Relaxed structures: amorphous B65N35 at 2.676 g/cm³

A learned potential made each cell by melting and quenching, and DFT then relaxed it at 0 K.

A cell of the glass, at a fixed density (B65N35), relaxed in r2SCAN+rVV10:
100
Lattice="9.046 0 0 0 9.046 0 0 0 9.046" pbc="T T T"
B 7.323 3.441 0.094
B 3.972 4.068 0.206
N 6.974 4.81 0.22
B 0.886 4.19 0.306
B 2.957 1.603 0.351
B 4.305 6.638 0.389
B 0.446 0.116 0.608
B 6.767 7.491 0.761
B 2.114 7.511 0.883
N 8.998 1.493 1.01
N 6.732 2.471 1.018
N 8.03 6.836 1.071
N 5.572 6.719 1.199
B 6.095 5.218 1.436
B 7.576 1.391 1.476
N 4.852 4.119 1.512
N 3.297 6.971 1.517
N 1.347 8.491 1.473
B 1.42 4.579 1.842
B 5.668 2.892 1.872
B 2.53 1.693 2.033
N 7.131 0.302 2.334
B 0.735 1.691 2.327
B 2.578 5.837 2.378
B 8.282 6.271 2.44
B 4.523 7.56 2.378
B 3.721 4.425 2.605
N 4.56 9.042 2.632
B 1.706 0.259 2.673
B 5.762 0.679 2.74
B 1.479 3.156 2.763
N 6.917 5.255 2.759
B 0.876 5.806 2.941
N 5.621 2.118 3.085
B 3.383 0.794 3.263
B 3.129 2.833 3.333
B 8.031 8.669 3.325
B 6.429 6.452 3.62
B 0.353 0.562 3.668
N 7.723 7.248 3.657
B 0.229 2.304 3.837
B 3.626 5.753 3.804
B 4.844 6.891 3.946
B 6.962 4.571 4.08
B 2.043 6.398 4.07
B 4.173 4.242 4.232
B 5.989 2.627 4.325
B 1.783 2.927 4.44
B 0.83 4.957 4.472
B 3.067 1.749 4.717
B 8.058 2.951 4.725
N 5.611 4.011 4.675
B 1.256 1.325 4.873
B 7.593 6.351 4.977
B 8.338 4.692 5.105
N 5.138 7.85 5.093
N 6.832 1.992 5.32
B 2.964 5.069 5.316
N 1.756 4.164 5.383
B 5.902 6.629 5.426
B 2.156 7.268 5.728
B 4.387 8.646 5.916
B 6.705 0.76 6.113
N 3.36 1.945 6.181
B 5.429 4.326 6.163
B 0.172 8.945 6.183
B 8.523 6.569 6.346
N 0.702 7.555 6.252
N 2.977 8.492 6.321
N 1.043 1.091 6.387
B 8.459 3.546 6.377
N 5.471 5.704 6.503
N 2.956 6.055 6.495
N 7.772 8.972 6.465
B 1.03 3.986 6.702
N 5.311 0.526 6.813
B 2.536 0.876 6.831
B 4.619 1.991 6.782
B 6.821 2.716 6.765
N 5.418 3.143 7.02
B 0.566 2.339 7.155
B 4.329 6.154 7.288
B 8.041 2.643 7.744
N 8.523 6.349 7.747
B 2.445 5.753 7.931
B 0.568 7.415 7.892
B 2.989 8.238 7.931
B 7.768 8.778 7.908
N 1.43 4.66 8.005
B 5.407 8.59 7.988
B 1.832 3.19 8.204
N 4.349 7.589 8.185
N 2.8 0.626 8.344
N 0.026 8.681 8.441
N 1.94 7.126 8.479
N 3.857 5.391 8.624
N 6.605 8.478 8.702
N 3.147 2.973 8.849
B 0.158 2.643 8.993
B 7.914 5.89 8.967

A cell of the glass, at a fixed density (B65N35), relaxed in r2SCAN+rVV10:
100
Lattice="9.046 0 0 0 9.046 0 0 0 9.046" pbc="T T T"
B 0.371 3.242 0.15
B 5.444 7.158 0.19
B 2.971 0.341 0.3
N 3.324 1.829 0.293
B 5.965 1.14 0.365
B 3.091 4.529 0.413
B 2.253 6.149 0.358
N 1.366 8.963 0.587
B 8.499 4.59 0.691
B 5.896 5.511 0.712
B 4.197 6.074 0.673
N 6.602 2.409 0.821
B 1.264 4.601 0.921
B 2.053 7.688 1.046
B 7.573 8.474 1.161
N 0.438 2.164 1.444
B 3.362 2.801 1.39
B 7.511 5.926 1.364
B 5.909 8.686 1.355
N 3.3 8.447 1.49
B 4.517 7.549 1.646
B 4.435 4.621 1.678
B 0.778 0.685 1.815
B 1.539 3.151 1.96
B 6.505 3.014 2.116
B 7.859 4.296 2.306
B 6.28 5.011 2.326
N 8.539 8.847 2.289
B 8.585 7.115 2.508
B 8.7 2.795 2.625
B 0.66 4.425 2.597
B 1.223 6.716 2.741
B 2.766 2.34 2.928
B 2.926 8.89 2.87
N 1.918 0.942 3.009
B 5.534 8.561 3.12
B 4.457 1.928 3.224
N 5.802 2.433 3.249
N 4.807 7.17 3.197
B 4.121 4.818 3.368
N 2.305 7.553 3.44
N 1.232 5.418 3.525
N 4.258 0.403 3.635
B 8.159 0.292 3.709
B 7.321 5.186 3.692
B 5.44 5.894 3.737
B 3.483 6.581 3.712
N 8.202 1.988 3.849
N 8.099 6.488 4.044
B 3.329 3.542 4.2
B 2.606 5.156 4.168
N 6.761 8.695 4.168
B 6.779 2.57 4.419
B 1.465 0.797 4.526
N 0.308 8.869 4.692
B 0.104 2.747 4.794
N 7.062 4.163 4.802
B 0.302 5.73 4.822
B 1.564 7.825 4.831
B 3.905 0.021 5.026
B 7.192 7.324 4.99
N 1.265 2.077 5.138
B 6.16 0.343 5.316
N 5.952 6.38 5.324
B 8.6 4.218 5.403
N 2.529 8.947 5.413
N 6.381 1.708 5.618
B 6.131 4.921 5.642
N 1.273 6.635 5.647
B 2.79 4.226 5.666
B 2.619 6.021 5.736
B 2.374 2.617 5.83
N 4.965 8.691 5.954
B 9.025 8.632 6.139
N 7.77 7.944 6.329
B 5.08 7.099 6.404
N 5.402 4.402 6.759
N 3.72 6.4 6.814
B 2.352 0.321 6.906
N 2.955 1.764 6.867
B 8.598 3.527 6.877
B 3.987 4.793 6.898
B 6.393 1.958 7.03
N 0.857 0.038 7.207
B 1.939 3.765 7.218
N 7.328 3.009 7.546
B 4.915 8.939 7.512
N 0.698 3.332 7.736
B 6.547 4.382 7.657
B 7.252 7.927 7.669
N 5.767 7.603 7.81
N 5.694 1.107 7.964
N 3.222 3.976 8.039
N 3.368 8.628 8.002
B 3.34 2.436 8.055
B 3.141 7.047 8.086
B 0.387 8.808 8.508
B 7.249 5.247 8.803
N 8.088 8.372 8.8
B 7.476 3.193 9.021

A cell of the glass, at a fixed density (B65N35), relaxed in r2SCAN+rVV10:
100
Lattice="9.046 0 0 0 9.046 0 0 0 9.046" pbc="T T T"
B 7.826 2.742 0.026
B 1.5 4.837 0.22
N 2.651 5.639 0.245
B 3.745 0.314 0.511
N 3.73 7.913 0.535
N 5.146 0.925 0.604
N 2.628 1.167 0.568
N 6.389 3.133 0.606
N 5.098 5.383 0.709
B 8.936 6.7 0.662
B 8.75 1.344 0.767
B 2.385 7.1 0.751
B 5.21 2.37 0.936
B 6.239 4.484 0.943
N 0.338 5.317 0.886
B 2.689 2.376 1.335
B 8.532 4.39 1.468
B 7.454 6.659 1.476
B 0.021 2.763 1.667
N 4.053 2.878 1.665
N 7.274 5.113 1.8
B 4.501 7.738 1.855
B 6.425 7.871 1.92
B 5.383 0.243 1.985
N 1.526 2.934 1.972
B 4.935 6.117 2.056
N 2.126 6.971 2.274
B 8.36 1.276 2.494
B 6.935 0.31 2.717
B 8.203 7.506 2.835
B 3.345 7.17 3.009
B 3.852 8.937 2.985
B 0.49 0.126 3.103
B 4.07 3.155 3.057
B 6.633 4.76 3.119
B 1.108 7.435 3.141
B 1.687 3.575 3.249
N 5.353 5.413 3.203
B 2.226 0.481 3.272
B 8.337 2.923 3.636
B 5.539 0.928 3.691
N 3.023 3.877 3.728
N 7.002 3.666 3.905
N 4.866 2.314 4.024
N 0.531 3.689 4.088
N 7.891 6.797 4.134
B 8.544 1.166 4.2
N 4.473 0.109 4.398
B 7.039 0.294 4.448
N 2.308 1.206 4.519
B 4.881 5.85 4.525
N 3.568 6.794 4.473
N 1.147 6.921 4.519
B 5.829 3.228 4.792
B 6.867 7.553 4.803
B 3.769 1.409 4.913
B 0.977 0.915 5.051
B 3.262 4.128 5.107
B 8.95 6.635 5.116
N 5.659 6.981 5.171
B 4.514 7.908 5.191
B 2.322 6.748 5.253
N 4.74 4.517 5.422
B 7.421 1.428 5.542
B 0.77 3.786 5.5
N 6.486 2.564 6.011
N 2.148 3.974 5.994
B 6.967 8.889 6.105
N 0.662 0.504 6.384
N 3.996 1.699 6.432
B 7.356 3.744 6.394
N 8.775 3.557 6.472
B 5.368 5.207 6.598
N 8.879 6.462 6.576
N 2.328 6.797 6.688
N 4.206 8.374 6.748
N 6.784 5 6.786
B 3.268 0.478 6.864
B 8.301 0.575 6.853
B 5.542 1.8 6.995
B 5.591 9.001 7.061
B 3.655 7.09 7.22
B 7.686 6.09 7.324
B 1.015 6.984 7.331
B 1.67 0.527 7.361
B 2.314 3.848 7.396
B 4.331 2.748 7.47
N 4.64 6.056 7.592
B 8.958 3.439 7.896
B 7.092 8.503 7.876
N 3.655 3.794 8.004
N 1.257 3.76 8.319
B 6.018 0.754 8.404
B 7.709 1.039 8.467
B 5.6 6.376 8.704
B 7.114 7.005 8.73
B 3.87 5.067 8.788
B 0.96 7.727 8.886
B 1.402 0.645 9.003
B 8.946 9 8.961

A cell of the glass, at a fixed density (B65N35), relaxed in r2SCAN+rVV10:
100
Lattice="9.046 0 0 0 9.046 0 0 0 9.046" pbc="T T T"
B 1.438 8.966 0.025
B 2.084 2.096 0.096
B 7.176 5.716 0.2
N 4.485 0.125 0.489
B 5.886 8.657 0.512
B 8.711 0.7 0.642
N 0.482 2.171 0.57
B 4.871 6.595 0.65
B 8.745 5.34 0.765
B 7.258 4.061 0.853
B 8.198 7.003 0.955
N 3.841 4.077 1.193
B 6.47 7.216 1.208
N 2.925 1.859 1.345
B 2.379 7.003 1.283
N 2.062 8.591 1.309
B 6.028 5.551 1.436
B 3.316 0.416 1.579
N 3.85 6.812 1.741
B 3.68 2.877 1.921
B 4.434 5.232 1.867
B 0.308 2.85 2.037
N 8.653 0.226 2.125
B 0.048 6.121 2.234
B 7.453 3.274 2.345
B 8.749 4.463 2.331
B 7.652 8.068 2.311
N 1.337 6.749 2.411
B 1.031 8.446 2.453
B 8.503 1.611 2.91
N 3.764 0.064 3.025
B 5.771 5.051 3.055
B 4.238 7.61 3.123
B 4.748 1.137 3.308
N 4.447 2.585 3.265
B 1.173 3.993 3.326
B 5.824 3.392 3.523
B 3.559 5.271 3.455
N 6.075 0.862 3.581
B 6.979 2.059 3.64
B 0.855 2.326 3.634
B 6.36 8.509 3.583
N 2.625 4.228 3.668
B 1.873 6.954 3.847
N 1.401 8.448 3.927
N 2.13 1.808 4.034
B 7.623 7.496 3.983
B 9.029 5.184 4.09
B 6.876 5.992 4.129
N 3.401 6.622 4.081
B 2.498 0.407 4.186
B 3.132 2.89 4.188
B 8.425 2.161 4.61
B 5.946 7.347 4.61
B 0.326 3.649 4.823
B 6.015 4.723 4.771
N 0.876 6.289 4.783
B 0.11 7.764 4.774
B 6.835 3.165 5.053
B 7.705 4.832 5.265
N 3.303 0.251 5.448
B 3.911 6.266 5.556
N 8.731 1.588 5.904
N 3.471 2.883 5.881
N 4.974 5.052 5.899
N 5.057 7.37 5.925
B 1.403 6.025 6.145
B 4.365 8.651 6.121
B 3.592 1.43 6.175
N 0.986 3.539 6.183
N 8.949 8.232 6.173
N 6.077 2.718 6.317
B 8.211 0.408 6.405
B 4.721 3.621 6.47
N 2.757 6.195 6.528
B 2.264 3.304 6.787
B 7.987 5.606 6.774
B 5.975 1.347 6.881
B 0.154 2.509 6.857
N 4.603 0.809 7.12
B 5.448 6.268 7.097
N 7.048 0.523 7.211
N 0.364 6.013 7.238
B 0.131 7.551 7.343
N 6.923 6.207 7.69
B 6.257 3.291 7.788
B 3.11 6.373 7.942
N 4.903 3.662 7.967
N 2.316 0.739 8.242
N 2.494 3.298 8.246
N 4.495 6.471 8.253
B 3.802 0.513 8.383
B 8.678 2.615 8.456
B 7.277 0.16 8.646
N 7.393 3.29 8.612
B 7.209 7.48 8.613
B 0.864 5.735 8.678
B 3.769 3.755 8.824
B 8.806 8.209 8.828
N 2.107 6.361 8.982

A cell of the glass, at a fixed density (B65N35), relaxed in r2SCAN+rVV10:
100
Lattice="9.046 0 0 0 9.046 0 0 0 9.046" pbc="T T T"
B 8.199 8.399 0.061
N 1.23 3.087 0.195
B 3.975 3.788 0.206
B 5.966 4.131 0.187
B 6.185 5.759 0.435
B 3.286 5.522 0.451
N 6.647 8.411 0.545
N 6.112 1.686 0.624
B 4.663 6.596 0.622
B 0.165 1.812 0.769
B 6.875 2.885 0.788
B 1.726 5.915 0.948
N 2.096 8.793 1.009
B 0.134 5.473 1.103
B 1.269 7.504 1.123
B 6.653 0.584 1.343
B 1.147 4.244 1.271
B 4.864 4.901 1.25
N 8.862 7.849 1.336
N 8.178 2.733 1.352
B 6.293 7.197 1.445
B 1.387 1.006 1.606
B 8.031 6.559 1.678
B 3.218 0.335 1.947
B 3.751 3.968 2.061
B 8.694 3.829 2.174
N 2.513 1.564 2.274
B 4.858 7.342 2.273
B 2.424 2.962 2.536
N 4.327 8.742 2.475
B 8.614 8.696 2.534
N 7.462 0.506 2.576
N 1.177 3.74 2.765
B 4.958 4.824 2.968
N 7.779 4.53 3.098
B 6.49 3.99 3.278
B 8.05 5.974 3.335
N 6.478 2.562 3.428
N 4.59 6.293 3.371
B 7.637 1.673 3.465
B 5.054 0.206 3.6
N 0.55 8.634 3.578
B 5.316 1.881 3.76
B 3.798 3.892 3.874
N 0.506 6.153 3.933
B 1.284 7.387 3.941
B 1.211 4.73 4.024
N 4.226 2.59 4.318
N 8.682 1.74 4.472
B 5.546 6.319 4.518
N 7.018 6.471 4.482
B 0.466 0.574 4.622
N 2.741 4.736 4.582
B 3.47 6.185 4.609
N 2.592 7.419 4.563
B 3.467 1.806 5.219
B 5.222 9.008 5.179
N 0.59 4.096 5.304
B 7.589 7.561 5.485
N 2.282 2.339 5.6
B 8.698 2.85 5.57
N 4.657 6.079 5.592
B 0.167 6.762 5.582
B 2.698 8.458 5.626
N 3.865 0.44 5.737
B 2.075 3.788 5.764
B 7.65 6.004 5.795
N 1.251 0.202 5.855
B 6.712 8.937 6.003
N 7.339 3.334 6.074
B 0.046 5.175 6.169
B 1.191 7.838 6.477
B 1.565 1.528 6.599
B 6.542 2.313 6.62
N 7.226 0.974 6.742
B 7.457 4.612 6.804
N 0.292 2.324 6.962
B 4.66 5.56 6.962
B 7.196 7.121 7.149
B 3.608 0.284 7.307
N 5.303 2.504 7.32
N 2.23 3.954 7.307
B 8.432 1.286 7.511
B 2.604 7.781 7.459
N 8.917 4.803 7.631
B 0.789 3.591 7.848
B 5.012 3.878 7.767
B 6.214 5.105 7.823
N 2.491 1.306 7.891
B 3.343 4.748 7.887
B 3.634 6.539 8.057
B 5.47 6.636 8.067
N 8.287 7.253 8.089
N 4.775 0.261 8.19
B 5.352 1.536 8.448
B 2.578 2.761 8.508
B 8.894 5.99 8.503
B 5.64 8.273 8.518
B 2.2 9.023 8.535
N 8.732 0.739 8.764
